Relaxed structures: P63/m Ba4Ta2O9(10-10) on Pnma LaInO3(001)

1 cell of Ba4Ta2O9(10-10) on 2 of LaInO3(001), with [1-210] along [100]; the film is strained by +0.2% and −2.1% in the plane and +1.1% along its normal. The learned potential PET-MAD placed the film on the substrate, for up to three pairs of terminations. DFT then relaxed up to 6 Å on each side of the interface, with the rest of the substrate held and the rest of the film rigid, and the same atoms of each slab alone.

The interface (32 Ba, 28 In, 28 La, 156 O and 16 Ta atoms), relaxed in r2SCAN+rVV10:
260
Lattice="5.9405 0 0 0 16.4536 0 0 0 57.6" pbc="T T F"
O 2 0.188 7.016
O 1.998 3.936 7.012
O 2 8.414 7.016
O 1.998 12.163 7.012
O 0.218 6.17 7.467
O 0.218 14.397 7.467
La 3.077 2.068 7.794
La 2.643 6.176 7.768
La 3.077 10.295 7.794
La 2.643 14.403 7.768
In 0.108 4.127 7.918
In 0.109 8.217 7.921
In 0.108 12.353 7.918
In 0.109 16.444 7.921
O 5.572 2.055 8.187
O 5.572 10.282 8.187
O 4.167 4.569 8.932
O 4.176 7.763 8.94
O 4.167 12.796 8.932
O 4.176 15.99 8.94
O 1.103 4.466 9.776
O 1.112 7.859 9.773
O 1.103 12.692 9.776
O 1.112 16.085 9.773
O 2.683 2.055 10.064
O 2.683 10.282 10.064
La 5.608 6.168 10.588
La 5.608 14.395 10.588
In 2.987 4.122 10.713
In 2.99 8.218 10.712
In 2.987 12.349 10.713
In 2.99 16.445 10.712
La 0.331 2.059 10.828
La 0.331 10.286 10.828
O 3.254 6.169 11.36
O 3.254 14.396 11.36
O 4.741 0.528 11.859
O 4.739 3.587 11.86
O 4.741 8.755 11.859
O 4.739 11.814 11.86
O 1.791 0.496 12.461
O 1.791 3.617 12.461
O 1.791 8.723 12.461
O 1.791 11.844 12.461
O 0.27 6.17 12.927
O 0.27 14.397 12.927
La 3.288 2.057 13.492
La 3.288 10.284 13.492
In 0 0 13.581
In 0 4.113 13.581
In 0 8.227 13.581
In 0 12.34 13.581
La 2.652 6.17 13.671
La 2.652 14.397 13.671
O 5.67 2.057 14.236
O 5.67 10.284 14.236
O 4.149 4.61 14.702
O 4.149 7.731 14.702
O 4.149 12.836 14.702
O 4.149 15.957 14.702
O 1.179 4.61 15.323
O 1.179 7.731 15.323
O 1.179 12.836 15.323
O 1.179 15.957 15.323
O 2.7 2.057 15.789
O 2.7 10.284 15.789
In 2.97 0 16.443
In 2.97 4.113 16.443
La 5.622 6.17 16.354
In 2.97 8.227 16.443
In 2.97 12.34 16.443
La 5.622 14.397 16.354
La 0.318 2.057 16.532
La 0.318 10.284 16.532
O 3.241 6.17 17.097
O 3.241 14.397 17.097
O 4.761 0.496 17.564
O 4.761 3.617 17.564
O 4.761 8.723 17.564
O 4.761 11.844 17.564
O 1.791 0.496 18.184
O 1.791 3.617 18.184
O 1.791 8.723 18.184
O 1.791 11.844 18.184
O 0.27 6.17 18.651
O 0.27 14.397 18.651
La 3.288 2.057 19.215
La 3.288 10.284 19.215
In 0 0 19.305
In 0 4.113 19.305
In 0 8.227 19.305
In 0 12.34 19.305
La 2.652 6.17 19.394
La 2.652 14.397 19.394
O 5.67 2.057 19.959
O 5.67 10.284 19.959
O 4.149 4.61 20.425
O 4.149 7.731 20.425
O 4.149 12.836 20.425
O 4.149 15.957 20.425
O 1.224 4.622 21.026
O 1.208 7.725 21.037
O 1.217 15.945 21.028
O 1.184 12.832 21.062
O 2.701 2.054 21.547
O 2.703 10.29 21.556
La 5.635 6.167 22.056
La 5.615 14.42 22.067
In 2.97 0.002 22.212
La 0.347 2.082 22.21
In 2.984 4.095 22.202
In 2.972 8.231 22.191
La 0.337 10.259 22.247
In 2.961 12.356 22.193
O 3.263 6.171 22.847
O 3.273 14.394 22.847
O 4.916 0.347 23.006
O 4.935 3.843 23.03
O 4.865 8.572 23.119
O 4.793 11.855 23.166
O 1.784 0.381 23.998
O 1.777 3.718 23.969
O 1.783 8.717 23.959
O 1.82 11.931 24.038
O 0.296 14.406 24.655
O 0.396 6.169 24.76
In 5.767 0.062 24.87
In 5.77 4.082 24.919
In 5.856 12.298 24.938
In 5.841 8.234 24.976
La 2.864 6.133 25.123
La 3.317 10.289 25.097
La 2.697 14.4 25.208
La 2.674 2.069 25.512
O 5.717 10.256 25.514
O 0.179 2.076 25.572
O 3.925 8.014 25.867
O 3.977 4.212 25.952
O 4.083 12.608 25.979
O 4.051 16.321 25.991
O 2.032 14.175 27.578
O 2.315 2.266 27.803
Ba 4.979 14.434 27.859
Ba 5.086 1.927 27.992
O 0.754 16.447 28.608
O 3.454 16.353 28.931
Ta 1.999 14.898 29.348
Ta 2.086 1.375 29.492
O 0.452 14.08 30.045
O 0.575 2.279 30.167
O 3.329 13.962 30.297
O 3.437 2.173 30.534
O 1.859 16.331 31
Ba 5.025 12.229 31.225
Ba 5.022 4.077 31.276
Ba 5.033 16.357 31.251
O 2.312 8.16 31.593
Ba 4.982 8.156 31.553
O 0.632 5.923 31.908
O 0.622 10.392 31.922
O 3.61 5.761 32.491
O 3.602 10.571 32.489
Ba 2.056 1.878 32.948
Ta 2.008 6.663 32.945
Ta 2.011 9.654 32.942
Ba 2.068 14.409 32.901
O 5.366 2.314 33.111
O 5.345 14.009 33.078
O 0.591 8.15 33.619
O 3.835 16.378 33.724
O 3.27 8.156 33.976
O 0.501 16.372 34.178
O 1.665 5.811 34.619
O 1.666 10.484 34.625
Ta 5.001 1.41 34.743
Ta 5.002 14.888 34.741
Ba 5 6.209 34.754
Ba 5.001 10.091 34.756
O 3.369 2.226 35.222
O 3.369 14.072 35.218
O 0.265 2.248 35.931
O 0.259 14.043 35.928
O 4.735 16.376 36.264
Ba 2.038 4.037 36.51
Ba 2.057 8.15 36.524
Ba 2.041 12.263 36.513
Ba 2.021 16.377 36.501
O 5.286 8.15 36.762
O 3.813 5.824 37.094
O 3.812 10.473 37.098
O 0.707 5.839 37.806
O 0.704 10.463 37.807
Ba 5.017 1.863 38.269
Ta 5.016 6.661 38.281
Ta 5.017 9.637 38.285
Ba 5.018 14.436 38.27
O 2.41 2.264 38.406
O 2.413 14.034 38.406
O 3.568 8.148 38.804
O 0.868 16.377 39.042
O 0.242 8.149 39.291
O 3.48 16.375 39.532
O 4.635 5.811 39.93
O 4.636 10.484 39.936
Ta 2.03 1.41 40.054
Ba 2.03 6.209 40.065
Ba 2.031 10.091 40.067
Ta 2.032 14.888 40.053
O 0.399 2.226 40.533
O 0.398 14.072 40.529
O 3.235 2.248 41.242
O 3.229 14.043 41.239
O 1.765 16.376 41.575
Ba 5.009 4.037 41.821
Ba 5.027 8.15 41.835
Ba 5.011 12.263 41.825
Ba 4.992 16.377 41.812
O 2.316 8.15 42.073
O 0.842 5.824 42.406
O 0.842 10.473 42.409
O 3.677 5.839 43.118
O 3.674 10.463 43.119
Ba 2.047 1.863 43.58
Ta 2.046 6.661 43.593
Ta 2.047 9.637 43.596
Ba 2.047 14.436 43.581
O 5.381 2.264 43.717
O 5.383 14.034 43.717
O 0.598 8.148 44.116
O 3.768 16.373 44.371
O 3.204 8.149 44.608
O 0.521 16.372 44.709
O 1.686 5.779 45.245
O 1.688 10.521 45.249
Ta 5.048 1.421 45.4
Ba 4.991 6.206 45.401
Ba 4.995 10.097 45.4
Ta 5.051 14.871 45.402
O 3.456 2.325 45.872
O 3.457 13.969 45.872
O 0.507 2.183 46.39
O 0.508 14.106 46.391
O 4.782 16.371 46.748
Ba 2.074 16.375 46.762
Ba 2.046 4.037 47.094
Ba 2.063 8.151 47.13
Ba 2.055 12.258 47.102
O 5.297 8.141 47.392
O 3.804 5.845 47.744
O 3.811 10.444 47.741
O 0.723 5.779 48.508
O 0.73 10.503 48.499
Ta 5.021 6.643 48.96
Ta 5.029 9.643 48.958
O 3.521 8.146 49.453
O 0.3 8.144 49.891
O 4.543 5.768 50.525
O 4.552 10.531 50.517
Ba 2.058 6.254 50.569
Ba 2.07 10.036 50.566

The strained slab of P63/m Ba4Ta2O9(10-10) alone (32 Ba, 72 O and 16 Ta atoms), relaxed in r2SCAN+rVV10:
120
Lattice="5.9405 0 0 0 16.4536 0 0 0 35.84" pbc="T T F"
Ba 5.004 1.823 6.559
O 2.51 2.306 6.568
O 2.51 13.992 6.564
Ba 5.003 14.477 6.553
O 0.829 16.376 7.204
O 3.54 16.374 7.631
Ta 2.05 1.415 8.136
Ta 2.049 14.88 8.133
O 0.417 2.285 8.599
O 0.413 14.011 8.593
O 3.289 2.198 9.336
O 3.284 14.094 9.335
O 1.771 16.374 9.688
Ba 5.021 4.035 9.997
Ba 5.02 12.264 9.996
Ba 5.006 16.375 9.989
O 2.295 8.151 10.338
Ba 4.985 8.151 10.333
O 0.621 5.897 10.682
O 0.621 10.404 10.688
O 3.609 5.745 11.216
O 3.609 10.555 11.219
Ba 2.076 1.865 11.698
Ta 2.016 6.649 11.688
Ta 2.017 9.65 11.692
Ba 2.077 14.433 11.698
O 5.382 2.289 11.839
O 5.381 14.013 11.836
O 0.605 8.149 12.38
O 3.849 16.378 12.478
O 3.289 8.149 12.712
O 0.514 16.376 12.941
O 1.685 5.812 13.372
O 1.685 10.484 13.377
Ta 5.02 1.411 13.495
Ba 5.02 6.209 13.506
Ba 5.021 10.091 13.508
Ta 5.021 14.889 13.494
O 3.388 2.227 13.974
O 3.388 14.073 13.97
O 0.284 2.248 14.683
O 0.278 14.043 14.681
O 4.754 16.376 15.016
Ba 2.058 4.037 15.262
Ba 2.076 8.15 15.276
Ba 2.061 12.263 15.266
Ba 2.041 16.377 15.253
O 5.306 8.15 15.514
O 3.832 5.824 15.847
O 3.832 10.474 15.85
O 0.726 5.839 16.559
O 0.723 10.463 16.56
Ba 5.036 1.863 17.021
Ta 5.036 6.661 17.034
Ta 5.037 9.637 17.038
Ba 5.037 14.436 17.023
O 2.43 2.264 17.158
O 2.432 14.035 17.158
O 3.587 8.149 17.557
O 0.887 16.377 17.795
O 0.261 8.15 18.043
O 3.499 16.376 18.284
O 4.655 5.812 18.683
O 4.655 10.484 18.688
Ta 2.05 1.411 18.806
Ba 2.049 6.209 18.818
Ba 2.05 10.091 18.819
Ta 2.051 14.889 18.805
O 0.418 2.227 19.285
O 0.418 14.073 19.282
O 3.255 2.248 19.994
O 3.248 14.043 19.992
O 1.784 16.376 20.328
Ba 5.028 4.037 20.574
Ba 5.047 8.15 20.587
Ba 5.031 12.263 20.577
Ba 5.011 16.377 20.564
O 2.335 8.15 20.826
O 0.862 5.824 21.158
O 0.861 10.474 21.162
O 3.696 5.839 21.87
O 3.694 10.463 21.871
Ba 2.066 1.863 22.333
Ta 2.065 6.661 22.345
Ta 2.067 9.637 22.349
Ba 2.067 14.436 22.334
O 5.4 2.264 22.469
O 5.402 14.035 22.47
O 0.617 8.149 22.868
O 3.787 16.373 23.124
O 3.224 8.149 23.36
O 0.54 16.373 23.462
O 1.705 5.779 23.998
O 1.707 10.521 24.001
Ta 5.068 1.421 24.152
Ba 5.01 6.206 24.153
Ba 5.014 10.098 24.152
Ta 5.07 14.871 24.154
O 3.475 2.325 24.625
O 3.476 13.97 24.624
O 0.527 2.183 25.142
O 0.527 14.106 25.143
Ba 2.094 16.375 25.514
O 4.801 16.372 25.501
Ba 2.065 4.037 25.847
Ba 2.083 8.152 25.882
Ba 2.074 12.258 25.854
O 5.317 8.142 26.145
O 3.824 5.845 26.496
O 3.83 10.445 26.493
O 0.742 5.779 27.26
O 0.749 10.503 27.251
Ta 5.04 6.644 27.713
Ta 5.048 9.643 27.71
O 3.54 8.147 28.205
O 0.319 8.144 28.643
O 4.562 5.768 29.277
Ba 2.077 6.254 29.321
Ba 2.089 10.037 29.318
O 4.571 10.531 29.269
